Relaxed structures: Cmcm TiSi2(010) on Cmcm HfSi2(001)

4 cells of TiSi2(010) on 2 of HfSi2(001), with [001] along [100]; the film is strained by +3.2% and +2.4% in the plane and −1.3% along its normal. The learned potential PET-MAD placed the film on the substrate, for up to three pairs of terminations. DFT then relaxed up to 6 Å on each side of the interface, with the rest of the substrate held and the rest of the film rigid, and the same atoms of each slab alone.

The interface (14 Hf, 60 Si and 16 Ti atoms), relaxed in r2SCAN+rVV10:
90
Lattice="3.6495 0 0 0 14.542 0 0 0 38.4" pbc="T T F"
Si 0.005 6.727 7.005
Si 1.829 13.998 7.005
Hf 0.001 1.518 7.27
Si 1.83 3.585 7.281
Hf 1.826 8.789 7.27
Si 0.005 10.856 7.281
Hf 1.826 5.769 8.928
Hf 0.002 13.04 8.928
Si 1.826 0.724 8.996
Si 0.002 3.642 8.956
Si 0.001 7.995 8.996
Si 1.827 10.913 8.956
Hf 0 1.536 10.825
Si 1.827 3.64 10.836
Si 0.002 6.465 10.806
Hf 1.825 8.807 10.825
Si 0.002 10.911 10.836
Si 1.826 13.736 10.806
Si 1.825 0.776 12.629
Si 0 3.636 12.629
Hf 1.825 5.737 12.629
Si 0 8.047 12.629
Si 1.825 10.908 12.629
Hf 0 13.007 12.629
Hf 1.825 8.775 14.45
Si 1.825 13.794 14.433
Hf 0 1.523 14.451
Si 1.825 3.632 14.467
Si 0 6.481 14.474
Si 0 10.893 14.453
Si 1.824 10.929 16.244
Hf 3.649 13.02 16.191
Si 1.824 0.715 16.313
Si 0 8.036 16.289
Si 3.649 3.597 16.362
Hf 1.824 5.771 16.352
Si 1.824 3.59 17.99
Hf 1.825 8.892 17.999
Hf 3.649 1.392 18.149
Si 1.824 13.658 18.112
Si 3.649 11.021 18.15
Si 3.649 6.705 18.276
Ti 1.823 6.798 20.15
Ti 1.822 10.646 20.271
Ti 1.823 3.16 20.413
Si 3.647 8.723 20.463
Ti 1.823 14.296 20.485
Si 3.647 4.976 20.64
Si 3.647 12.485 20.578
Si 3.647 1.46 20.865
Si 1.822 8.726 22.184
Si 1.822 5.111 22.258
Si 1.822 12.361 22.273
Si 1.822 1.48 22.464
Ti 3.647 6.944 22.853
Ti 3.647 10.519 22.869
Ti 3.647 3.305 22.968
Ti 3.647 14.189 22.991
Si 1.822 10.54 24.848
Si 3.647 1.469 24.921
Si 1.822 3.29 24.899
Si 3.647 5.124 24.886
Si 1.822 6.922 24.854
Si 3.647 8.728 24.871
Si 3.647 12.345 24.886
Si 1.822 14.176 24.903
Ti 1.822 1.463 26.843
Ti 1.822 5.098 26.843
Ti 1.822 8.734 26.843
Ti 1.822 12.369 26.843
Si 3.646 3.28 27.428
Si 3.646 6.916 27.428
Si 3.646 10.551 27.428
Si 3.646 14.187 27.428
Si 1.82 3.279 29.039
Si 1.82 6.915 29.039
Si 1.82 10.55 29.039
Si 1.82 14.186 29.039
Ti 3.645 1.461 29.492
Ti 3.645 5.096 29.492
Ti 3.645 8.732 29.492
Ti 3.645 12.367 29.492
Si 1.818 1.46 31.482
Si 3.647 3.284 31.503
Si 1.818 5.096 31.482
Si 3.647 6.919 31.503
Si 1.818 8.731 31.482
Si 3.647 10.555 31.503
Si 1.818 12.367 31.482
Si 3.647 14.19 31.503

The strained slab of Cmcm TiSi2(010) alone (32 Si and 16 Ti atoms), relaxed in r2SCAN+rVV10:
48
Lattice="3.6495 0 0 0 14.542 0 0 0 25.6" pbc="T T F"
Ti 1.82 3.258 7.249
Ti 1.82 6.894 7.249
Ti 1.82 10.53 7.249
Ti 1.82 14.166 7.249
Si 3.644 1.441 7.376
Si 3.644 5.076 7.375
Si 3.644 8.712 7.376
Si 3.644 12.348 7.375
Si 1.82 1.441 9.113
Si 1.82 5.077 9.113
Si 1.82 8.712 9.113
Si 1.82 12.348 9.112
Ti 3.645 3.259 9.739
Ti 3.645 6.895 9.739
Ti 3.645 10.53 9.739
Ti 3.645 14.166 9.739
Si 3.645 1.441 11.716
Si 1.82 3.259 11.696
Si 3.644 5.077 11.716
Si 1.82 6.895 11.696
Si 3.645 8.712 11.716
Si 1.82 10.53 11.696
Si 3.645 12.348 11.716
Si 1.82 14.165 11.696
Ti 1.82 1.442 13.66
Ti 1.82 5.077 13.66
Ti 1.82 8.713 13.66
Ti 1.82 12.348 13.66
Si 3.644 3.259 14.244
Si 3.644 6.895 14.244
Si 3.644 10.53 14.244
Si 3.644 14.166 14.244
Si 1.817 3.258 15.856
Si 1.817 6.894 15.856
Si 1.817 10.529 15.856
Si 1.817 14.165 15.856
Ti 3.643 1.44 16.308
Ti 3.643 5.075 16.308
Ti 3.643 8.71 16.308
Ti 3.643 12.346 16.308
Si 1.816 1.439 18.299
Si 3.644 3.263 18.32
Si 1.816 5.075 18.299
Si 3.644 6.898 18.32
Si 1.816 8.71 18.299
Si 3.644 10.534 18.32
Si 1.816 12.346 18.299
Si 3.644 14.169 18.32

The interface (14 Hf, 60 Si and 16 Ti atoms), relaxed in r2SCAN+rVV10:
90
Lattice="3.6495 0 0 0 14.542 0 0 0 38.4" pbc="T T F"
Si 0.005 6.727 6.905
Si 1.829 13.998 6.905
Hf 0.001 1.518 7.171
Si 1.83 3.585 7.181
Hf 1.826 8.789 7.171
Si 0.005 10.856 7.181
Hf 1.826 5.769 8.829
Hf 0.002 13.04 8.829
Si 1.826 0.724 8.897
Si 0.002 3.642 8.857
Si 0.001 7.995 8.897
Si 1.827 10.913 8.857
Hf 0 1.536 10.726
Si 1.827 3.64 10.736
Si 0.002 6.465 10.707
Hf 1.825 8.807 10.726
Si 0.002 10.911 10.736
Si 1.826 13.736 10.707
Si 1.825 0.776 12.53
Si 0 3.636 12.53
Hf 1.825 5.737 12.53
Si 0 8.047 12.53
Si 1.825 10.908 12.53
Hf 0 13.007 12.53
Hf 0 1.524 14.325
Si 1.825 3.636 14.377
Si 0 6.501 14.365
Hf 1.825 8.798 14.362
Si 0 10.912 14.383
Si 1.825 13.737 14.354
Si 1.824 0.724 16.124
Si 3.649 3.638 16.167
Hf 1.824 5.75 16.204
Si 0 8.058 16.187
Si 1.825 10.915 16.238
Hf 0 13.043 16.222
Hf 3.649 1.504 17.821
Si 0 10.927 17.943
Hf 1.825 8.791 17.971
Si 1.824 3.455 18.086
Si 3.649 6.601 18.051
Si 1.824 14.032 18.269
Si 1.824 5.378 19.356
Si 1.823 12.245 19.812
Si 1.824 1.463 19.875
Ti 3.648 3.288 20.415
Ti 3.648 14.153 20.446
Ti 3.648 6.942 20.519
Ti 3.648 10.556 20.49
Si 1.824 8.734 20.556
Si 3.648 1.46 22.378
Si 1.824 3.293 22.364
Si 3.648 5.067 22.382
Si 3.648 12.382 22.416
Si 1.823 14.168 22.4
Si 1.823 6.88 22.486
Si 3.648 8.736 22.517
Si 1.823 10.566 22.468
Ti 1.823 1.459 24.382
Ti 1.823 5.082 24.421
Ti 1.823 12.367 24.426
Ti 1.823 8.724 24.451
Si 3.648 3.274 24.99
Si 3.648 6.909 24.99
Si 3.648 10.545 24.99
Si 3.648 14.18 24.99
Si 1.823 3.272 26.546
Si 1.823 6.907 26.546
Si 1.823 10.543 26.546
Si 1.823 14.178 26.546
Ti 3.648 1.453 27.096
Ti 3.648 5.089 27.096
Ti 3.648 8.724 27.096
Ti 3.648 12.36 27.096
Si 1.827 1.459 29.087
Si 3.649 3.276 29.107
Si 1.827 5.094 29.087
Si 3.649 6.912 29.107
Si 1.827 8.73 29.087
Si 3.649 10.547 29.107
Si 1.827 12.365 29.087
Si 3.649 14.183 29.107
Ti 1.822 3.271 31.055
Ti 1.822 6.906 31.055
Ti 1.822 10.542 31.055
Ti 1.822 14.177 31.055
Si 3.647 1.452 31.568
Si 3.647 5.087 31.568
Si 3.647 8.723 31.568
Si 3.647 12.358 31.568

The strained slab of Cmcm TiSi2(010) alone (32 Si and 16 Ti atoms), relaxed in r2SCAN+rVV10:
48
Lattice="3.6495 0 0 0 14.542 0 0 0 25.6" pbc="T T F"
Si 1.822 1.485 7.083
Si 1.822 5.12 7.083
Si 1.822 8.756 7.083
Si 1.822 12.391 7.082
Ti 3.647 3.303 7.506
Ti 3.647 6.938 7.506
Ti 3.647 10.574 7.506
Ti 3.647 14.209 7.506
Si 3.647 1.485 9.456
Si 1.822 3.303 9.457
Si 3.647 5.121 9.456
Si 1.822 6.938 9.457
Si 3.647 8.756 9.456
Si 1.822 10.574 9.457
Si 3.647 12.392 9.456
Si 1.822 14.209 9.457
Ti 1.822 1.485 11.441
Ti 1.822 5.121 11.44
Ti 1.822 8.756 11.44
Ti 1.822 12.392 11.44
Si 3.647 3.303 12.022
Si 3.647 6.939 12.022
Si 3.647 10.574 12.022
Si 3.647 14.21 12.022
Si 1.822 3.301 13.578
Si 1.822 6.937 13.578
Si 1.822 10.572 13.578
Si 1.822 14.208 13.578
Ti 3.647 1.483 14.128
Ti 3.647 5.118 14.128
Ti 3.647 8.754 14.128
Ti 3.647 12.389 14.128
Si 1.826 1.488 16.119
Si 3.647 3.306 16.139
Si 1.826 5.124 16.119
Si 3.647 6.941 16.139
Si 1.826 8.759 16.119
Si 3.647 10.577 16.139
Si 1.826 12.395 16.119
Si 3.647 14.212 16.139
Ti 1.821 3.3 18.087
Ti 1.821 6.936 18.087
Ti 1.821 10.571 18.087
Ti 1.821 14.207 18.087
Si 3.646 1.481 18.6
Si 3.646 5.117 18.6
Si 3.646 8.752 18.6
Si 3.646 12.388 18.6

The interface (14 Hf, 60 Si and 16 Ti atoms), relaxed in r2SCAN+rVV10:
90
Lattice="3.6495 0 0 0 14.542 0 0 0 38.4" pbc="T T F"
Si 0.005 6.727 7.05
Si 1.829 13.998 7.05
Hf 0.001 1.518 7.315
Si 1.83 3.585 7.326
Hf 1.826 8.789 7.315
Si 0.005 10.856 7.326
Si 1.826 0.724 9.041
Si 0.002 3.642 9.001
Hf 1.826 5.769 8.973
Si 0.001 7.995 9.041
Si 1.827 10.913 9.001
Hf 0.002 13.04 8.973
Hf 0 1.536 10.87
Si 1.827 3.64 10.881
Si 0.002 6.465 10.852
Hf 1.825 8.807 10.87
Si 0.002 10.911 10.881
Si 1.826 13.736 10.852
Si 1.825 0.776 12.674
Si 0 3.636 12.674
Hf 1.825 5.737 12.674
Si 0 8.047 12.674
Si 1.825 10.908 12.674
Hf 0 13.007 12.674
Hf 3.617 1.51 14.511
Si 1.814 3.613 14.509
Si 0.022 6.52 14.489
Hf 1.856 8.78 14.513
Si 0.01 10.883 14.511
Si 1.802 13.79 14.489
Si 3.603 3.624 16.346
Hf 1.876 5.755 16.264
Si 1.869 10.895 16.348
Hf 3.596 13.026 16.264
Si 1.71 0.717 16.37
Si 0.114 7.987 16.374
Si 1.753 3.731 18.09
Si 0.07 11.004 18.094
Hf 3.422 1.496 18.178
Si 0.085 6.437 18.234
Hf 2.052 8.765 18.186
Si 1.734 13.713 18.232
Si 0.927 5.11 20.246
Si 0.877 12.377 20.244
Si 2.839 3.32 20.319
Si 2.616 10.592 20.322
Si 2.582 6.97 20.399
Si 2.873 14.242 20.396
Si 1.095 1.475 20.462
Si 0.709 8.745 20.46
Ti 0.959 3.338 22.336
Ti 0.843 10.609 22.337
Ti 0.804 6.948 22.372
Ti 0.999 14.219 22.371
Si 2.784 1.509 22.892
Si 2.708 5.138 22.909
Si 2.667 8.78 22.887
Si 2.744 12.409 22.909
Si 0.925 1.505 24.478
Si 0.893 5.135 24.492
Si 0.877 8.776 24.476
Si 0.908 12.406 24.491
Ti 2.725 3.318 25.04
Ti 2.725 6.953 25.04
Ti 2.725 10.589 25.04
Ti 2.725 14.224 25.04
Si 2.724 1.502 27.021
Si 0.901 3.319 27.006
Si 2.724 5.138 27.021
Si 0.901 6.955 27.006
Si 2.724 8.774 27.021
Si 0.901 10.59 27.006
Si 2.724 12.409 27.021
Si 0.901 14.226 27.006
Ti 0.9 1.497 28.967
Ti 0.9 5.132 28.967
Ti 0.9 8.768 28.967
Ti 0.9 12.403 28.967
Si 2.727 3.315 29.566
Si 2.727 6.95 29.566
Si 2.727 10.586 29.566
Si 2.727 14.221 29.566
Si 0.901 3.314 31.278
Si 0.901 6.95 31.278
Si 0.901 10.585 31.278
Si 0.901 14.221 31.278
Ti 2.725 1.496 31.431
Ti 2.725 5.132 31.431
Ti 2.725 8.768 31.431
Ti 2.725 12.403 31.431

The strained slab of Cmcm TiSi2(010) alone (32 Si and 16 Ti atoms), relaxed in r2SCAN+rVV10:
48
Lattice="3.6495 0 0 0 14.542 0 0 0 25.6" pbc="T T F"
Si 0.9 1.459 7.196
Si 2.724 3.277 7.23
Si 0.899 5.095 7.196
Si 2.724 6.912 7.23
Si 0.899 8.73 7.196
Si 2.724 10.549 7.23
Si 0.899 12.366 7.196
Si 2.724 14.183 7.23
Ti 0.899 3.277 9.273
Ti 0.899 6.912 9.273
Ti 0.899 10.548 9.273
Ti 0.899 14.183 9.273
Si 2.724 1.459 9.723
Si 2.724 5.095 9.723
Si 2.724 8.73 9.724
Si 2.724 12.366 9.723
Si 0.899 1.459 11.355
Si 0.9 5.095 11.355
Si 0.899 8.73 11.355
Si 0.899 12.366 11.355
Ti 2.724 3.277 11.934
Ti 2.724 6.912 11.934
Ti 2.724 10.548 11.934
Ti 2.724 14.183 11.934
Si 2.722 1.462 13.915
Si 0.9 3.278 13.9
Si 2.722 5.097 13.915
Si 0.9 6.914 13.9
Si 2.722 8.733 13.915
Si 0.9 10.549 13.9
Si 2.722 12.368 13.915
Si 0.9 14.185 13.9
Ti 0.899 1.456 15.861
Ti 0.899 5.092 15.861
Ti 0.899 8.727 15.861
Ti 0.899 12.363 15.861
Si 2.726 3.274 16.46
Si 2.726 6.909 16.46
Si 2.726 10.545 16.46
Si 2.726 14.181 16.46
Si 0.9 3.274 18.172
Si 0.9 6.909 18.172
Si 0.9 10.545 18.172
Si 0.9 14.18 18.172
Ti 2.724 1.456 18.325
Ti 2.724 5.091 18.325
Ti 2.724 8.727 18.325
Ti 2.724 12.362 18.325
